Relaxed structures from a DFT study of the Frank partial of interstitial type in ZnSe (F-43m)

They can include metastable forms and reference structures, such as a clean host or a free molecule. Learned potentials proposed many of the starting structures, and made any amorphous part.

A clean dipole's atoms and cell (156 Se and 156 Zn atoms), relaxed in r2SCAN:
312
Lattice="20.8921 -21.3183 -0.0926 20.7322 21.3183 -0.1258 0 0 8.0139" pbc="T T T"
Zn 33.402 -4.125 -0.163
Zn 21.745 -19.242 -0.068
Se 21.623 -16.795 -0.081
Zn 23.905 -15.979 -0.074
Se 23.891 -13.541 -0.076
Zn 26.218 -12.838 -0.077
Zn 19.311 -12.7 -0.081
Se 26.227 -10.398 -0.081
Se 19.301 -10.25 -0.079
Zn 28.596 -9.807 -0.095
Zn 21.611 -9.419 -0.078
Se 28.584 -7.353 -0.082
Se 21.634 -6.962 -0.075
Zn 30.98 -6.863 -0.074
Zn 16.951 -6.23 -0.076
Zn 23.974 -6.192 -0.074
Se 16.975 -3.746 -0.073
Se 24.016 -3.722 -0.061
Zn 26.383 -2.989 -0.053
Zn 19.293 -2.883 -0.064
Se 19.285 -0.406 -0.054
Zn 31.786 0.048 -0.087
Zn 14.5 0.288 -0.074
Se 21.647 2.862 -0.058
Se 28.768 2.888 -0.087
Zn 16.874 3.709 -0.052
Zn 24.009 3.678 -0.067
Se 24.006 6.149 -0.093
Se 16.93 6.201 -0.053
Zn 19.301 6.961 -0.071
Zn 26.323 7.05 -0.127
Se 19.352 9.422 -0.082
Se 26.347 9.535 -0.137
Zn 21.69 10.229 -0.106
Zn 14.768 10.553 -0.055
Se 21.716 12.68 -0.117
Se 14.757 12.993 -0.067
Zn 17.129 13.606 -0.096
Se 24.013 15.99 -0.135
Zn 5.546 -4.386 -0.019
Se 30.96 -4.379 -0.024
Se 5.501 -1.967 0.047
Zn 3.217 -1.219 -0.002
Se 12.288 -0.807 -0.034
Se 26.397 -0.484 -0.013
Zn 28.755 0.294 0.009
Zn 21.642 0.393 -0.04
Se 14.485 2.906 -0.047
Se 7.54 4.355 0.029
Zn 9.866 4.908 -0.012
Se 9.965 7.298 -0.01
Zn 12.396 7.585 -0.025
Se 12.373 10.055 -0.013
Se 3.111 1.221 0.059
Zn 7.742 1.926 0.146
Se 8.896 -1.514 1.337
Zn 32.453 1.671 1.529
Zn 34.814 -1.158 1.695
Se 34.544 -5.015 1.82
Zn 36.923 -4.44 1.798
Se 37.049 -2.025 1.763
Se 34.855 1.242 1.773
Zn 39.117 2.063 1.758
Se 32.148 4.018 1.833
Zn 34.39 5.039 1.79
Zn 29.679 7.518 1.795
Se 29.753 9.984 1.821
Zn 27.45 13.842 1.841
Se 20.656 -20.102 1.92
Se 18.231 -16.818 1.908
Se 25.008 -16.822 1.93
Zn 20.502 -15.959 1.918
Se 13.581 -13.859 1.925
Se 27.342 -13.7 1.927
Se 20.457 -13.515 1.923
Zn 15.833 -12.864 1.922
Zn 22.757 -12.705 1.927
Se 29.726 -10.713 1.908
Se 15.846 -10.417 1.925
Se 22.755 -10.258 1.926
Zn 11.214 -10.147 1.922
Zn 18.121 -9.469 1.926
Zn 25.091 -9.533 1.925
Se 32.101 -7.825 1.924
Se 11.309 -7.694 1.906
Se 25.099 -7.08 1.931
Se 18.147 -7.005 1.927
Zn 13.495 -6.515 1.924
Zn 27.462 -6.434 1.926
Zn 20.46 -6.15 1.931
Se 13.538 -4.031 1.924
Zn 8.967 -3.846 1.909
Se 20.492 -3.682 1.938
Zn 15.766 -2.969 1.93
Zn 22.839 -2.889 1.947
Se 15.74 -0.452 1.933
Zn 18.078 0.398 1.947
Se 25.215 2.859 1.938
Zn 20.444 3.672 1.945
Zn 27.553 3.731 1.908
Se 20.474 6.137 1.932
Se 27.52 6.249 1.873
Zn 22.823 6.959 1.912
Se 22.857 9.421 1.896
Se 15.852 9.599 1.948
Zn 18.219 10.286 1.922
Zn 25.168 10.321 1.868
Se 18.242 12.734 1.908
Se 25.203 12.782 1.864
Zn 20.574 13.512 1.887
Zn 13.633 13.881 1.939
Se 20.571 15.955 1.877
Zn 22.87 16.802 1.869
Zn 20.58 20.092 1.869
Se 6.764 -5.045 1.981
Se 27.467 -3.962 1.952
Zn 29.867 -3.436 2.018
Se 2.116 -2.069 2
Zn 10.911 -0.388 2.009
Se 22.857 -0.417 1.962
Zn 25.22 0.379 1.992
Se 9.733 1.788 1.984
Se 18.068 2.882 1.951
Se 10.96 3.88 1.987
Zn 13.498 3.96 1.959
Zn 6.43 5.189 2.031
Se 13.422 6.494 1.974
Zn 15.822 7.133 1.952
Zn 8.81 8.172 1.996
Zn 11.247 11.025 1.994
Zn 6.652 -1.159 2.087
Se 29.685 -0.909 2.11
Se 6.454 1.247 2.148
Zn 4.189 2.055 2.066
Zn 31.728 -0.098 3.193
Se 33.512 -1.757 3.666
Zn 33.392 -4.151 3.811
Zn 38.134 -1.216 3.777
Se 38.122 1.208 3.793
Zn 35.863 2.001 3.819
Se 35.591 4.406 3.798
Se 30.859 6.902 3.824
Zn 33.07 8.059 3.802
Zn 28.563 10.679 3.83
Se 28.644 13.132 3.837
Zn 21.732 -19.244 3.923
Se 21.618 -16.796 3.921
Zn 17.114 -16.01 3.92
Zn 23.901 -15.981 3.931
Se 17.033 -13.583 3.925
Se 23.889 -13.542 3.93
Zn 26.217 -12.839 3.931
Zn 19.313 -12.698 3.929
Se 12.413 -10.807 3.929
Se 26.226 -10.4 3.928
Se 19.302 -10.249 3.93
Zn 28.594 -9.81 3.917
Zn 14.638 -9.707 3.929
Zn 21.612 -9.418 3.931
Se 28.582 -7.356 3.929
Se 14.696 -7.24 3.928
Zn 10.112 -7.013 3.908
Se 21.635 -6.961 3.935
Zn 30.978 -6.873 3.947
Zn 16.952 -6.229 3.93
Zn 23.975 -6.19 3.938
Se 10.175 -4.572 3.891
Se 16.975 -3.745 3.933
Zn 12.317 -3.322 3.928
Zn 19.293 -2.882 3.94
Se 19.287 -0.405 3.949
Zn 14.5 0.288 3.934
Se 21.648 2.862 3.948
Se 28.778 2.911 3.914
Zn 24.011 3.677 3.941
Zn 30.818 4.443 3.851
Se 24.009 6.148 3.913
Zn 19.301 6.961 3.936
Zn 26.329 7.049 3.879
Se 19.351 9.422 3.924
Se 26.35 9.533 3.869
Zn 21.689 10.23 3.901
Se 21.715 12.682 3.89
Se 14.756 12.995 3.945
Zn 24.022 13.548 3.868
Zn 17.129 13.605 3.914
Se 17.139 16.033 3.898
Se 24.011 15.99 3.869
Zn 19.461 16.801 3.885
Se 19.501 19.243 3.879
Zn 5.543 -4.383 3.987
Se 30.956 -4.391 4.01
Se 24.019 -3.72 3.952
Zn 26.388 -2.982 3.963
Zn 3.213 -1.218 4
Se 12.288 -0.808 3.974
Se 26.388 -0.475 4.022
Zn 21.645 0.393 3.959
Se 14.484 2.905 3.961
Zn 16.874 3.709 3.955
Se 7.541 4.355 4.036
Zn 9.866 4.908 3.994
Se 16.93 6.2 3.954
Se 9.965 7.299 3.996
Zn 12.396 7.586 3.981
Se 12.373 10.056 3.991
Zn 14.767 10.555 3.954
Se 5.498 -1.965 4.052
Zn 28.741 0.327 4.097
Se 3.102 1.222 4.058
Zn 7.744 1.926 4.155
Zn 32.465 1.694 4.607
Se 8.893 -1.514 5.343
Zn 34.735 -1.166 5.685
Se 34.637 1.22 5.741
Se 34.523 -4.997 5.83
Zn 36.904 -4.431 5.803
Se 36.993 -2.011 5.761
Zn 39.172 2.074 5.792
Se 32.126 3.823 5.79
Zn 34.308 5.002 5.775
Se 34.293 7.431 5.8
Zn 29.665 7.54 5.841
Se 29.748 9.999 5.841
Zn 27.451 13.839 5.843
Se 20.692 -20.105 5.937
Se 18.251 -16.811 5.92
Se 25.004 -16.824 5.936
Zn 20.518 -15.95 5.927
Se 27.341 -13.704 5.934
Se 20.467 -13.506 5.931
Zn 15.817 -12.883 5.927
Zn 22.766 -12.693 5.934
Se 29.727 -10.718 5.915
Se 15.839 -10.43 5.931
Se 22.77 -10.244 5.933
Zn 11.215 -10.144 5.936
Zn 18.113 -9.476 5.932
Zn 25.106 -9.506 5.931
Se 32.105 -7.836 5.933
Se 11.309 -7.692 5.916
Se 18.142 -7.01 5.934
Se 25.133 -7.046 5.938
Zn 13.496 -6.513 5.933
Zn 27.501 -6.371 5.934
Zn 20.454 -6.153 5.938
Se 13.539 -4.03 5.932
Zn 8.965 -3.846 5.915
Se 20.485 -3.686 5.945
Zn 15.768 -2.968 5.937
Se 15.743 -0.451 5.94
Se 25.213 2.861 5.947
Zn 27.556 3.731 5.916
Se 20.475 6.137 5.938
Se 27.516 6.251 5.884
Zn 22.825 6.959 5.916
Se 22.858 9.421 5.902
Zn 18.219 10.284 5.929
Zn 25.169 10.321 5.874
Se 18.243 12.731 5.915
Se 25.203 12.782 5.869
Zn 20.575 13.51 5.895
Zn 13.632 13.896 5.949
Se 20.576 15.953 5.887
Zn 22.875 16.8 5.877
Zn 20.594 20.089 5.881
Se 6.763 -5.047 5.986
Se 27.547 -3.879 5.96
Zn 29.945 -3.24 6.025
Zn 22.83 -2.893 5.953
Se 2.127 -2.071 6.009
Zn 10.909 -0.389 6.016
Se 22.837 -0.42 5.972
Zn 18.082 0.398 5.953
Zn 25.188 0.379 6.003
Se 9.73 1.786 5.992
Se 18.068 2.882 5.957
Zn 20.445 3.671 5.951
Se 10.958 3.878 5.995
Zn 13.497 3.959 5.966
Zn 6.428 5.185 6.038
Se 13.421 6.494 5.98
Zn 15.821 7.131 5.959
Zn 8.809 8.168 6.003
Se 15.852 9.596 5.955
Zn 11.25 11.017 6.002
Zn 6.649 -1.158 6.093
Se 30.035 -0.666 6.099
Zn 4.18 2.053 6.069
Se 6.449 1.248 6.153
Se 33.541 -1.732 7.723
Zn 35.783 2.029 7.726
Zn 38.118 -1.208 7.758
Se 38.061 1.217 7.757
Zn 30.839 4.312 7.824
Se 35.569 4.425 7.774
Se 30.881 6.821 7.808
Zn 33.065 8.037 7.808
Zn 28.553 10.694 7.844
Se 28.64 13.142 7.847
Zn 17.103 -16.011 7.916
Se 17.03 -13.583 7.93
Se 12.415 -10.823 7.935
Zn 14.637 -9.713 7.935
Se 14.696 -7.243 7.935
Zn 10.111 -7.009 7.916
Se 10.174 -4.569 7.897
Zn 12.316 -3.32 7.935
Zn 24.023 13.547 7.876
Se 17.136 16.034 7.894
Zn 19.456 16.806 7.887
Se 19.487 19.249 7.876
